Relaxed structures from a DFT study of Ga on N's site in free-standing monolayer h-BN

They can include metastable forms and reference structures, such as a clean host or a free molecule. Learned potentials proposed many of the starting structures, and made any amorphous part.

A slab (B81GaN80, charge +1, net moment 1 μB), relaxed in HSE06:
162
Lattice="22.4557 0 0 -11.2278 19.4472 0 0 0 16" pbc="T T F"
B 9.976 0.001 6.817
B 12.467 -0.001 6.785
N 9.982 1.442 6.816
N 12.475 1.44 6.79
N 14.968 1.437 6.787
N 17.462 1.431 6.808
B 18.7 2.148 6.849
B 8.741 2.166 6.838
B 11.23 2.163 6.803
B 13.72 2.16 6.794
B 16.211 2.156 6.807
N 8.743 3.606 6.836
N 11.235 3.604 6.809
N 13.729 3.6 6.809
N 16.227 3.594 6.833
B 9.991 4.327 6.82
B 12.482 4.324 6.812
B 14.975 4.32 6.828
N 7.498 5.769 6.849
N 9.991 5.767 6.822
N 12.485 5.764 6.823
N 14.98 5.758 6.846
B 8.746 6.49 6.829
B 11.238 6.487 6.823
B 13.731 6.483 6.84
N 6.247 7.929 6.839
N 8.742 7.929 6.823
N 11.237 7.928 6.829
B 4.999 8.648 6.843
B 7.495 8.65 6.823
B 9.99 8.649 6.825
B 12.483 8.647 6.844
N 2.494 10.076 6.847
N 4.993 10.085 6.821
N 7.491 10.089 6.813
N 9.987 10.091 6.826
B 1.244 10.796 6.849
B 3.742 10.8 6.822
B 6.241 10.805 6.808
B 8.738 10.808 6.815
B 11.233 10.81 6.841
N 1.241 12.236 6.828
N 3.738 12.239 6.803
N 6.237 12.245 6.795
N 8.735 12.251 6.812
N 11.229 12.255 6.848
B -0.007 12.958 6.835
B 2.488 12.958 6.806
B 4.985 12.959 6.789
B 7.484 12.963 6.797
B 9.981 12.97 6.83
N -0.01 14.4 6.82
N 2.486 14.399 6.789
N 4.982 14.399 6.775
N 7.481 14.405 6.79
N 9.979 14.417 6.835
B -1.257 15.122 6.833
B 1.237 15.12 6.797
B 3.732 15.118 6.774
B 6.227 15.115 6.775
B 8.725 15.122 6.809
N -1.258 16.565 6.825
N 1.237 16.562 6.787
N 3.732 16.56 6.764
N 6.225 16.558 6.767
N 8.723 16.568 6.809
B -2.504 17.287 6.845
B -0.01 17.284 6.802
B 2.483 17.281 6.772
B 4.974 17.277 6.763
B 7.465 17.269 6.784
B 9.962 17.281 6.85
N -2.502 18.729 6.842
N -0.007 18.726 6.798
N 2.486 18.723 6.772
N 4.977 18.72 6.766
N 7.461 18.713 6.787
B 3.728 19.443 6.773
B 6.212 19.438 6.783
B 8.685 19.419 6.827
B 7.484 0.005 6.872
B 22.364 0.058 6.939
N 7.491 1.446 6.869
N 19.958 1.41 6.861
B 21.212 2.052 6.94
B 6.256 2.172 6.911
N 6.253 3.61 6.906
N 18.732 3.576 6.891
B 7.503 4.331 6.861
B 17.472 4.311 6.869
B 19.986 4.27 6.946
N -2.471 5.712 6.943
N 17.479 5.745 6.887
N 5.006 5.771 6.908
B -3.727 6.456 6.911
B -1.238 6.459 6.945
B 3.762 6.493 6.914
B 6.255 6.493 6.863
B 16.226 6.476 6.871
N -3.732 7.898 6.905
N -1.242 7.897 6.915
N 1.251 7.909 6.912
N 3.75 7.925 6.873
N 13.731 7.924 6.852
N 16.226 7.915 6.88
B -4.983 8.632 6.893
B -2.491 8.628 6.903
B 0.001 8.631 6.9
B 2.499 8.639 6.877
B 14.977 8.643 6.87
N -4.989 10.075 6.892
N -2.496 10.069 6.89
N -0.002 10.07 6.874
N 12.48 10.09 6.852
N 14.973 10.085 6.878
B -6.237 10.805 6.888
B -3.744 10.797 6.889
B -1.251 10.795 6.874
B 13.726 10.81 6.87
N -3.749 12.241 6.883
N -1.254 12.236 6.858
N -6.244 12.25 6.892
N 13.72 12.255 6.88
B -7.491 12.977 6.892
B -4.996 12.967 6.888
B -2.502 12.961 6.866
B 12.474 12.975 6.871
N -7.502 14.427 6.904
N -5.003 14.412 6.888
N -2.506 14.404 6.857
N 12.467 14.425 6.887
B -6.249 15.137 6.901
B -3.752 15.128 6.871
B 11.222 15.137 6.869
B -8.748 15.152 6.91
N -8.764 16.612 6.941
N -6.257 16.583 6.912
N -3.756 16.571 6.87
N 11.216 16.594 6.89
B -7.5 17.306 6.942
B -5 17.294 6.896
B 12.443 17.334 6.944
N -5.001 18.736 6.907
N 9.953 18.739 6.861
B 4.99 0.012 6.958
N 5.002 1.452 6.968
N -1.191 3.497 7.011
B 5.018 4.338 6.951
N 0.011 5.73 6.989
N 2.511 5.767 6.971
B 1.258 6.476 6.961
N -10.043 18.828 7.009
N -7.507 18.752 6.986
B 2.491 0.032 7.076
B 3.784 2.184 7.07
N 3.769 3.616 7.051
B 0.026 4.302 7.078
B 2.536 4.346 7.072
N 2.528 1.461 7.223
N 1.282 3.619 7.224
B 1.393 2.244 7.51
Ga 0.06 1.475 9.237

A slab (B81GaN80, charge +1, net moment 1 μB), relaxed in HSE06:
162
Lattice="22.4557 0 0 -11.2278 19.4472 0 0 0 16" pbc="T T F"
B 9.98 0.001 6.744
B 12.474 0 6.737
B 14.967 0 6.742
N 9.98 1.442 6.744
N 12.478 1.441 6.732
N 14.976 1.44 6.733
N 17.478 1.438 6.745
B 21.232 2.105 6.729
B 11.23 2.162 6.735
B 13.725 2.161 6.727
B 16.221 2.16 6.731
B 18.719 2.157 6.742
N -1.207 3.533 6.739
N 11.23 3.602 6.731
N 13.728 3.601 6.72
N 16.227 3.597 6.718
N 18.729 3.586 6.72
B 9.984 4.324 6.741
B 12.478 4.323 6.722
B 14.974 4.321 6.715
B 17.47 4.316 6.714
B 19.977 4.289 6.721
N -2.479 5.728 6.722
N 9.983 5.764 6.738
N 12.479 5.763 6.719
N 14.976 5.759 6.71
N 17.474 5.751 6.708
B -3.734 6.466 6.713
B -1.244 6.469 6.74
B 8.737 6.485 6.749
B 11.231 6.484 6.726
B 13.726 6.483 6.714
B 16.222 6.479 6.709
N -3.736 7.906 6.715
N -1.245 7.906 6.733
N 8.735 7.925 6.744
N 11.231 7.925 6.727
N 13.726 7.923 6.716
N 16.222 7.918 6.711
B -4.986 8.636 6.714
B -2.493 8.634 6.722
B 0 8.634 6.747
B 9.983 8.646 6.735
B 12.478 8.645 6.723
B 14.973 8.643 6.716
N -4.989 10.078 6.72
N -2.495 10.074 6.725
N 0 10.073 6.74
N 7.487 10.085 6.749
N 9.983 10.088 6.739
N 12.477 10.088 6.729
N 14.971 10.085 6.722
B -6.237 10.803 6.724
B -3.743 10.799 6.724
B -1.248 10.797 6.732
B 1.247 10.798 6.746
B 8.735 10.806 6.746
B 11.23 10.808 6.738
B 13.724 10.807 6.729
N -6.242 12.248 6.731
N -3.746 12.241 6.73
N -1.25 12.238 6.734
N 1.246 12.238 6.743
N 11.229 12.253 6.747
N 13.721 12.252 6.738
B -7.489 12.971 6.737
B -4.993 12.964 6.732
B -2.497 12.961 6.733
B -0.002 12.96 6.739
B 2.494 12.961 6.747
B 12.474 12.971 6.747
N -7.496 14.42 6.743
N -4.997 14.408 6.736
N -2.499 14.404 6.736
N -0.002 14.402 6.74
N 2.494 14.402 6.747
B -6.242 15.129 6.739
B -3.746 15.125 6.737
B -1.25 15.123 6.738
B 1.246 15.123 6.743
N -6.248 16.574 6.743
N -3.749 16.568 6.742
N -1.251 16.566 6.741
N 1.246 16.565 6.743
B -4.993 17.288 6.747
B -2.497 17.286 6.743
B -0.002 17.285 6.741
B 2.493 17.285 6.745
N -2.498 18.728 6.749
N -0.001 18.727 6.74
N 2.495 18.727 6.741
B 2.504 0.006 6.827
B 4.994 0.004 6.787
B 7.487 0.002 6.761
B 17.458 -0.001 6.757
B -0.039 0.084 6.752
N 4.982 1.443 6.824
N 7.482 1.443 6.771
N 19.989 1.427 6.761
B 6.242 2.165 6.8
B 8.735 2.163 6.757
N 6.237 3.602 6.809
N 8.734 3.603 6.758
B 0.007 4.311 6.823
B 4.997 4.325 6.838
B 7.49 4.325 6.778
N 0.003 5.739 6.783
N 2.491 5.743 6.827
N 4.99 5.758 6.811
N 7.487 5.762 6.77
B 1.249 6.473 6.796
B 3.744 6.476 6.805
B 6.242 6.484 6.781
N 1.248 7.909 6.77
N 3.742 7.913 6.778
N 6.239 7.921 6.765
B 2.496 8.637 6.767
B 4.992 8.64 6.766
B 7.488 8.644 6.752
N 2.495 10.076 6.754
N 4.991 10.08 6.756
B 3.743 10.8 6.753
B 6.239 10.803 6.752
N 3.743 12.241 6.75
N 6.24 12.246 6.754
N 8.736 12.25 6.754
B 4.99 12.962 6.754
B 7.487 12.967 6.758
B 9.981 12.97 6.756
N 4.991 14.405 6.757
N 7.49 14.413 6.767
N 9.983 14.418 6.769
N 12.471 14.421 6.758
B -8.742 15.142 6.754
B 3.741 15.123 6.752
B 6.237 15.124 6.764
B 8.734 15.133 6.774
B 11.226 15.135 6.769
N -8.753 16.599 6.764
N 3.743 16.565 6.751
N 6.239 16.567 6.768
N 8.74 16.584 6.787
N 11.225 16.593 6.783
B -9.999 17.318 6.781
B -7.489 17.292 6.754
B 4.987 17.284 6.757
B 7.48 17.283 6.777
B 9.982 17.303 6.792
N -7.494 18.737 6.776
N -4.996 18.731 6.764
N 4.991 18.727 6.753
N 7.483 18.727 6.773
N -10.018 18.807 6.801
N 9.987 18.771 6.797
B 8.712 19.439 6.773
B 3.751 2.169 6.89
N 3.74 3.597 6.896
B 2.494 4.311 6.885
N 2.478 1.437 6.969
N 1.231 3.572 6.95
B 1.233 2.156 7.135
Ga 1.256 1.074 9.292

A slab (B81GaN80), relaxed in HSE06:
162
Lattice="22.4557 0 0 -11.2278 19.4472 0 0 0 16" pbc="T T F"
Ga -0.06 1.403 6.722
B 1.426 2.264 7.988
N 2.566 1.497 8.428
N 1.332 3.633 8.429
B 2.47 0.076 8.569
N -1.175 3.446 8.628
B 0.053 4.261 8.569
N -10.078 18.867 8.628
B 22.281 0.107 8.735
B 21.213 1.956 8.735
B 3.79 2.194 8.684
N 3.792 3.63 8.736
B -2.44 4.226 8.749
B 2.547 4.345 8.686
N -2.46 5.686 8.736
N 0.02 5.709 8.713
B -1.225 6.434 8.744
N -8.78 16.635 8.742
B -7.516 17.33 8.75
N -7.521 18.771 8.714
B 4.977 0.023 8.798
N 5.014 1.46 8.83
N 17.488 5.734 8.85
N 2.523 5.772 8.834
B -3.711 6.434 8.788
B 1.261 6.459 8.799
N -3.725 7.885 8.788
N -1.237 7.884 8.793
N 16.232 7.91 8.846
B -4.973 8.623 8.812
B -2.483 8.614 8.798
B 0.004 8.619 8.848
N -4.986 10.072 8.811
N -2.494 10.062 8.826
B -6.234 10.806 8.824
B -3.741 10.793 8.823
N -3.751 12.24 8.841
N -6.246 12.254 8.816
B -7.494 12.989 8.82
B -4.998 12.972 8.828
N -7.509 14.44 8.797
N -5.008 14.417 8.835
B -8.759 15.178 8.796
B -6.257 15.15 8.808
N -6.266 16.595 8.801
B -10.035 17.382 8.751
B 7.478 0.007 8.941
B 6.258 2.175 8.916
N 6.265 3.615 8.938
N 18.742 3.56 8.902
B 5.025 4.342 8.878
B 17.49 4.296 8.926
N 5.015 5.779 8.943
N 14.988 5.755 8.948
B 3.764 6.492 8.922
B 16.239 6.467 8.88
N 1.252 7.903 8.866
N 13.737 7.925 8.923
B 2.497 8.633 8.943
B 14.984 8.642 8.873
B 12.49 8.651 8.947
N -0.003 10.064 8.894
N 12.484 10.095 8.926
N 14.976 10.087 8.851
B -1.25 10.788 8.876
B 13.729 10.817 8.876
N -1.256 12.233 8.913
N 13.719 12.263 8.853
B -2.504 12.96 8.889
B 12.473 12.99 8.886
N -2.51 14.403 8.917
N 12.462 14.439 8.855
B -3.758 15.131 8.883
B 11.218 15.16 8.926
N -3.761 16.574 8.902
N 11.207 16.612 8.901
B -5.009 17.301 8.854
N -5.005 18.741 8.867
B 9.973 0 9.045
N 7.496 1.448 8.965
N 9.985 1.442 9.05
B 8.743 2.167 9.013
N 8.751 3.608 9.02
N 16.235 3.589 9.029
B 7.508 4.333 8.992
B 9.997 4.328 9.035
B 12.49 4.323 9.042
B 14.987 4.315 9.014
N 7.506 5.774 9.009
N 9.998 5.77 9.026
N 12.492 5.765 9.005
B 6.259 6.496 8.997
B 8.752 6.493 9.024
B 11.245 6.489 9.008
B 13.74 6.482 8.959
N 3.754 7.929 8.972
N 6.253 7.935 9.027
N 8.749 7.934 9.029
N 11.243 7.932 8.99
B 5 8.649 9.019
B 7.499 8.654 9.04
B 9.995 8.655 9.01
N 2.492 10.074 8.987
N 9.991 10.097 9.008
B 1.242 10.79 8.962
B 3.739 10.797 9.043
B 8.741 10.815 9.043
B 11.236 10.819 8.962
N 1.238 12.233 9.007
N 11.231 12.264 8.951
B -0.011 12.955 8.98
B 9.982 12.982 9.013
N -0.014 14.397 9.02
N 9.978 14.427 9.025
B -1.262 15.121 8.984
N -1.263 16.563 9.013
B -2.51 17.288 8.968
N -2.505 18.729 8.989
N 12.476 1.438 9.118
N 19.945 1.397 9.089
B 18.711 2.135 9.069
B 11.233 2.162 9.076
B 13.725 2.158 9.118
B 16.218 2.151 9.129
N 11.241 3.604 9.056
N 13.736 3.599 9.064
N 4.994 10.087 9.051
N 7.494 10.094 9.058
B 6.241 10.807 9.075
N 3.735 12.237 9.086
N 6.236 12.246 9.111
N 8.737 12.257 9.061
B 2.484 12.954 9.072
B 4.982 12.958 9.128
B 7.484 12.967 9.111
N 2.48 14.395 9.12
B 1.232 15.117 9.091
B 8.724 15.13 9.122
N 1.231 16.558 9.125
B -0.015 17.282 9.079
B 9.957 17.297 9.066
N -0.01 18.724 9.093
N 9.935 18.735 9.088
B 1.237 19.444 9.136
N 14.968 1.435 9.168
N 17.46 1.427 9.183
N 4.977 14.396 9.18
N 7.479 14.406 9.157
B 3.727 15.115 9.178
B 6.224 15.115 9.204
N 3.725 16.556 9.22
N 8.719 16.568 9.176
B 2.478 17.278 9.183
N 2.481 18.72 9.19
B 3.727 19.441 9.214
B 8.679 19.416 9.178
N 6.218 16.553 9.26
B 4.971 17.275 9.258
B 7.462 17.27 9.25
N 4.969 18.717 9.267
N 7.449 18.706 9.278
B 6.212 19.436 9.255

A slab (B81GaN80), relaxed in HSE06:
162
Lattice="22.4557 0 0 -11.2278 19.4472 0 0 0 16" pbc="T T F"
B 7.475 0.008 6.749
B 9.972 0.001 6.702
B 22.327 0.161 6.668
N 9.981 1.443 6.711
N 12.474 1.439 6.679
N 14.969 1.434 6.667
N 17.464 1.425 6.673
N 19.962 1.402 6.683
B 21.283 1.969 6.666
B 18.72 2.135 6.679
B 8.736 2.166 6.744
B 11.229 2.162 6.696
B 13.724 2.158 6.673
B 16.22 2.15 6.668
N -1.161 3.454 6.741
N 8.743 3.607 6.75
N 11.237 3.604 6.699
N 13.733 3.599 6.674
N 16.235 3.59 6.666
N 18.745 3.566 6.671
B -2.431 4.231 6.699
B 9.991 4.327 6.721
B 12.486 4.322 6.685
B 14.985 4.315 6.669
B 17.492 4.298 6.668
N -2.456 5.69 6.702
N 17.489 5.737 6.67
N 9.993 5.768 6.717
N 12.489 5.764 6.684
N 14.987 5.756 6.669
B -3.708 6.436 6.681
B -1.223 6.436 6.728
B 8.746 6.49 6.735
B 11.241 6.488 6.695
B 13.738 6.482 6.674
B 16.239 6.469 6.668
N -3.724 7.887 6.678
N -1.237 7.886 6.703
N 6.248 7.929 6.747
N 8.744 7.931 6.715
N 11.24 7.93 6.688
N 13.735 7.924 6.672
N 16.232 7.912 6.669
B -4.973 8.624 6.671
B -2.482 8.615 6.684
B 0.004 8.619 6.718
B 2.497 8.631 6.745
B 4.996 8.643 6.74
B 7.495 8.65 6.719
B 14.984 8.642 6.669
B 9.991 8.652 6.694
B 12.487 8.65 6.677
N -4.986 10.072 6.67
N -2.494 10.063 6.678
N -0.002 10.064 6.695
N 2.493 10.072 6.709
N 4.992 10.083 6.708
N 7.492 10.09 6.696
N 9.989 10.094 6.682
N 12.483 10.094 6.672
N 14.976 10.087 6.668
B -6.233 10.807 6.669
B -3.74 10.794 6.673
B -1.25 10.788 6.682
B 1.243 10.79 6.695
B 3.739 10.796 6.699
B 6.24 10.805 6.693
B 8.739 10.813 6.683
B 11.235 10.817 6.673
B 13.729 10.816 6.669
N -3.751 12.24 6.672
N -1.256 12.233 6.675
N 1.239 12.233 6.679
N 3.736 12.237 6.68
N 6.236 12.245 6.677
N -6.245 12.254 6.67
N 8.736 12.255 6.672
N 11.23 12.262 6.668
N 13.72 12.263 6.669
B -7.493 12.989 6.672
B -4.998 12.972 6.673
B -2.504 12.96 6.674
B -0.01 12.955 6.674
B 2.485 12.955 6.675
B 4.983 12.957 6.674
B 7.483 12.967 6.671
B 9.982 12.981 6.668
B 12.474 12.99 6.668
N -7.507 14.44 6.679
N -5.008 14.417 6.679
N -2.509 14.404 6.676
N -0.013 14.398 6.671
N 2.482 14.396 6.667
N 4.978 14.397 6.666
N 7.479 14.407 6.667
N 9.978 14.426 6.666
N 12.466 14.438 6.67
B -3.757 15.132 6.683
B -1.261 15.122 6.675
B 1.234 15.118 6.668
B 3.729 15.116 6.665
B 6.225 15.116 6.666
B 8.724 15.133 6.669
B -8.755 15.179 6.683
B -6.256 15.151 6.686
B 11.221 15.16 6.668
N -8.776 16.637 6.704
N -6.265 16.594 6.706
N -3.76 16.574 6.698
N -1.262 16.564 6.681
N 1.233 16.56 6.668
N 3.726 16.557 6.663
N 6.219 16.554 6.665
N 8.719 16.573 6.673
N 11.213 16.612 6.672
B -7.513 17.331 6.731
B -5.009 17.302 6.721
B -2.509 17.289 6.697
B -0.014 17.283 6.677
B 2.48 17.279 6.666
B 4.972 17.276 6.664
B 7.462 17.271 6.671
B 9.961 17.305 6.681
B -10.027 17.388 6.701
N -2.506 18.731 6.713
N -0.01 18.725 6.682
N 2.482 18.721 6.667
N 4.97 18.716 6.665
N 7.451 18.707 6.671
N 9.947 18.748 6.684
N -10.065 18.876 6.744
B 1.237 19.445 6.676
B 3.728 19.441 6.666
B 6.213 19.435 6.67
B 8.683 19.418 6.679
B 4.974 0.021 6.824
N 7.487 1.448 6.771
B 6.244 2.172 6.833
B 7.498 4.33 6.791
N 0.019 5.712 6.805
N 5.006 5.771 6.848
N 7.499 5.77 6.775
B 1.257 6.458 6.819
B 3.755 6.483 6.829
B 6.251 6.49 6.789
N 1.252 7.902 6.758
N 3.75 7.921 6.767
N -5.006 18.741 6.762
N -7.519 18.769 6.809
B 2.465 0.069 6.922
N 4.995 1.457 6.88
N 6.253 3.611 6.85
B 0.044 4.261 6.918
B 5.01 4.333 6.911
N 2.512 5.758 6.876
B 3.759 2.179 7.029
N 3.771 3.618 7.035
B 2.519 4.327 7.026
N 2.517 1.47 7.198
N 1.284 3.605 7.195
B 1.338 2.214 7.623
Ga 0.071 1.482 9.337

A slab (B81GaN80, charge -1, net moment 1 μB), relaxed in r2SCAN+rVV10:
162
Lattice="22.4948 0 0 -11.2474 19.4811 0 0 0 16" pbc="T T F"
B 9.998 -0.002 6.732
B 12.498 -0.002 6.734
N 9.999 1.442 6.729
N 12.496 1.442 6.732
B 11.248 2.165 6.731
N 11.248 3.609 6.744
B 0 17.313 6.744
N 0 18.757 6.724
B 7.498 -0.001 6.802
B 14.998 -0.001 6.808
N 7.504 1.442 6.799
N 14.991 1.442 6.807
B 8.749 2.164 6.764
B 13.747 2.164 6.77
N 8.749 3.609 6.776
N 13.746 3.609 6.784
B 7.496 4.329 6.837
B 9.997 4.331 6.766
B 12.498 4.331 6.771
B 14.999 4.329 6.849
N 7.499 5.774 6.849
N 9.998 5.775 6.789
N 12.497 5.776 6.795
B 8.746 6.496 6.825
B 11.248 6.497 6.802
B 13.749 6.496 6.835
N 8.748 7.941 6.845
N 11.248 7.942 6.832
B 0 12.981 6.845
N -2.499 14.426 6.82
N 0 14.425 6.801
N 2.499 14.426 6.816
B -1.249 15.148 6.792
B 1.25 15.148 6.79
B -3.749 15.151 6.834
B 3.749 15.151 6.831
N -3.748 16.593 6.814
N -1.249 16.591 6.759
N 1.25 16.591 6.759
N 3.748 16.593 6.814
B -2.5 17.314 6.773
B 2.5 17.314 6.774
N -2.498 18.757 6.755
N 2.498 18.757 6.758
B 6.252 2.163 6.883
B 16.243 2.164 6.894
N 6.253 3.608 6.897
N 16.242 3.608 6.911
N 14.996 5.774 6.863
B 6.245 6.491 6.902
B 16.25 6.491 6.918
N 6.248 7.938 6.895
N 13.747 7.941 6.856
N 16.247 7.938 6.911
B -4.994 8.653 6.937
B 4.994 8.653 6.922
B 7.496 8.661 6.874
B 9.997 8.664 6.851
B 12.498 8.664 6.857
B 14.999 8.661 6.887
N -4.997 10.1 6.917
N -2.497 10.093 6.938
N 0 10.091 6.946
N 2.498 10.093 6.928
N 4.998 10.099 6.903
N 7.498 10.106 6.886
N 9.998 10.108 6.882
N 12.497 10.108 6.887
N 14.997 10.105 6.899
B -6.246 10.825 6.907
B -3.746 10.817 6.913
B -1.248 10.813 6.919
B 1.248 10.813 6.914
B 3.746 10.817 6.901
B 6.247 10.825 6.894
B 8.748 10.831 6.897
B 11.248 10.833 6.904
B 13.747 10.831 6.905
N -6.248 12.269 6.906
N -3.748 12.262 6.882
N -1.249 12.259 6.869
N 1.249 12.259 6.865
N 3.748 12.262 6.872
N 6.249 12.269 6.895
N 8.749 12.274 6.926
N 11.248 12.276 6.945
N 13.746 12.274 6.933
B -7.499 12.997 6.929
B -4.998 12.988 6.887
B -2.498 12.982 6.857
B 2.499 12.982 6.851
B 4.998 12.988 6.878
B 7.499 12.997 6.921
N -7.499 14.439 6.949
N -4.998 14.431 6.873
N 4.999 14.431 6.867
N 7.5 14.439 6.944
B -6.249 15.158 6.915
B 6.25 15.158 6.911
N -6.247 16.598 6.925
N 6.248 16.598 6.926
B -4.999 17.318 6.867
B 5 17.318 6.869
N -4.995 18.758 6.864
N 4.995 18.759 6.871
B 5.001 0.002 6.972
B 17.494 0.002 6.98
N 5.016 1.442 6.97
N 17.479 1.442 6.981
B 4.997 4.324 7.003
B 17.498 4.324 7.017
N 5.001 5.771 6.97
N 17.494 5.771 6.985
B -3.742 6.481 7.029
B 3.742 6.481 7.015
N -3.747 7.93 6.981
N -1.247 7.921 7.04
N 1.247 7.921 7.035
N 3.747 7.93 6.968
B -2.494 8.644 6.988
B 0 8.642 7.011
B 2.494 8.644 6.978
B 9.999 13.003 6.961
B 12.497 13.003 6.964
N 9.999 14.444 7.015
N 12.496 14.444 7.016
B -8.75 15.171 7.011
B 8.75 15.171 7.009
B -7.498 17.328 7.025
B 7.499 17.328 7.028
N 3.765 3.608 7.15
N -2.5 5.76 7.12
N 2.5 5.76 7.111
B -1.244 6.468 7.131
B 1.244 6.468 7.126
B 11.248 15.178 7.065
N -8.748 16.61 7.069
N 8.749 16.61 7.07
N -7.49 18.764 7.081
N 7.491 18.764 7.087
B 3.77 2.16 7.16
B 18.725 2.16 7.17
N 18.73 3.608 7.161
B 2.494 4.309 7.237
B 20.002 4.309 7.246
N 0 5.742 7.216
N 11.248 16.614 7.164
B -9.997 17.35 7.191
B 9.998 17.35 7.193
B 2.516 0.014 7.302
B 19.98 0.014 7.307
N 2.566 1.444 7.406
N 19.93 1.444 7.414
B 0.001 4.286 7.424
N -9.991 18.78 7.358
N 9.992 18.78 7.361
N -1.273 3.593 7.487
N 1.274 3.593 7.483
B 0.001 0.006 7.671
B 1.406 2.172 7.916
B 21.091 2.172 7.92
Ga 0.003 1.521 9.276

A slab (B81GaN80, charge -1, net moment 1 μB), relaxed in r2SCAN+rVV10:
162
Lattice="22.4948 0 0 -11.2474 19.4811 0 0 0 16" pbc="T T F"
Ga -0.084 1.398 6.743
B 1.403 2.255 8.057
N 2.56 1.502 8.531
N 1.331 3.632 8.535
B 2.46 0.082 8.714
B 0.051 4.255 8.72
B 3.781 2.195 8.777
N -1.152 3.443 8.82
N 3.8 3.637 8.818
B 2.541 4.342 8.785
N -7.531 18.808 8.85
N -10.092 18.927 8.819
B 4.98 0.026 8.916
B 22.308 0.233 8.941
N 5.019 1.464 8.937
B 21.354 1.885 8.938
B -2.413 4.207 8.887
N -2.453 5.689 8.88
N 0.026 5.72 8.862
N 17.525 5.74 8.942
B -3.703 6.433 8.91
B -1.221 6.436 8.895
B 1.263 6.464 8.934
N -3.727 7.895 8.919
N -1.237 7.897 8.941
N 16.265 7.922 8.945
B -4.976 8.633 8.931
B -2.484 8.624 8.938
N -4.993 10.088 8.936
B -6.243 10.826 8.938
B -3.746 10.81 8.95
N -6.257 12.278 8.933
N 13.743 12.289 8.949
B -7.508 13.02 8.929
B -5.008 12.996 8.945
N -5.018 14.443 8.948
N -7.523 14.471 8.913
B -8.778 15.222 8.91
B -6.27 15.182 8.926
N -6.277 16.626 8.925
N -8.797 16.677 8.876
B -7.534 17.37 8.884
B -10.06 17.453 8.89
B 7.487 0.008 9.034
B 6.261 2.178 9.014
N 6.276 3.622 9.033
N 16.267 3.59 9.05
N 18.784 3.56 8.983
B 5.028 4.346 8.97
B 15.022 4.316 9.045
B 17.539 4.291 8.989
N 2.528 5.778 8.954
N 5.025 5.788 9.046
N 15.018 5.763 9.007
B 3.767 6.497 9.035
B 13.77 6.491 9.024
B 16.277 6.472 8.963
N 1.256 7.916 9.003
N 13.764 7.939 9.002
B 0.004 8.63 8.987
B 12.514 8.668 9.026
B 15.016 8.656 8.964
N -2.498 10.078 8.96
N -0.003 10.081 9.02
N 12.507 10.115 9.008
N 15.004 10.105 8.951
B -1.253 10.804 8.998
B 11.257 10.844 9.04
B 13.754 10.84 8.968
N -3.758 12.261 8.96
N -1.261 12.253 9.018
N 11.25 12.289 9.026
B -2.51 12.981 8.994
B 12.494 13.025 8.973
N -2.516 14.427 9.009
N 12.483 14.472 8.951
B -3.767 15.158 8.983
B 11.236 15.208 9.004
N -3.768 16.602 8.998
N 11.225 16.652 8.994
B -5.021 17.334 8.965
B -2.517 17.319 9.042
N -5.013 18.775 8.978
B 9.988 0 9.093
N 10.002 1.444 9.103
N 12.497 1.439 9.119
N 14.992 1.432 9.135
N 19.981 1.384 9.145
N 7.508 1.451 9.059
B 16.255 2.146 9.114
B 18.766 2.12 9.097
B 8.755 2.17 9.088
B 11.253 2.165 9.109
B 13.752 2.158 9.112
N 8.767 3.615 9.099
N 11.262 3.61 9.103
N 13.762 3.603 9.083
B 7.518 4.34 9.081
B 10.015 4.335 9.102
B 12.515 4.329 9.084
N 7.521 5.785 9.1
N 10.018 5.781 9.101
N 12.517 5.775 9.064
B 6.268 6.505 9.095
B 8.767 6.504 9.107
B 11.268 6.501 9.079
N 3.761 7.94 9.091
N 6.264 7.948 9.127
N 8.766 7.949 9.114
N 11.265 7.947 9.067
B 2.501 8.644 9.066
B 5.007 8.661 9.124
B 7.512 8.669 9.128
B 10.014 8.672 9.09
N 2.496 10.09 9.097
N 5.002 10.103 9.144
N 7.508 10.112 9.137
N 10.01 10.117 9.085
B 1.243 10.806 9.069
B 3.744 10.814 9.131
B 6.252 10.826 9.149
B 8.757 10.838 9.114
N 1.237 12.252 9.089
N 3.738 12.256 9.147
N 8.752 12.281 9.116
B -0.013 12.975 9.061
B 2.486 12.975 9.126
B 7.496 12.994 9.148
B 9.999 13.015 9.072
N -0.018 14.42 9.077
N 2.48 14.417 9.14
N 9.994 14.457 9.074
B -1.267 15.147 9.05
B 1.231 15.141 9.115
B 8.737 15.168 9.14
N -1.268 16.591 9.067
N 1.229 16.584 9.125
B -0.017 17.311 9.101
B 9.969 17.357 9.109
N -2.51 18.762 9.062
N -0.013 18.755 9.11
B 1.238 19.476 9.127
N 17.489 1.42 9.16
N 6.245 12.267 9.16
B 4.989 12.979 9.163
N 4.98 14.418 9.179
N 7.487 14.432 9.167
B 3.73 15.139 9.168
B 6.23 15.142 9.19
N 3.723 16.58 9.18
N 6.217 16.575 9.218
N 8.725 16.6 9.177
B 2.479 17.306 9.153
B 4.974 17.302 9.206
B 7.467 17.3 9.224
N 2.48 18.749 9.15
N 4.966 18.742 9.205
N 9.939 18.777 9.15
B 8.684 19.445 9.208
B 3.731 19.47 9.165
B 6.218 19.462 9.213
N 7.442 18.727 9.257
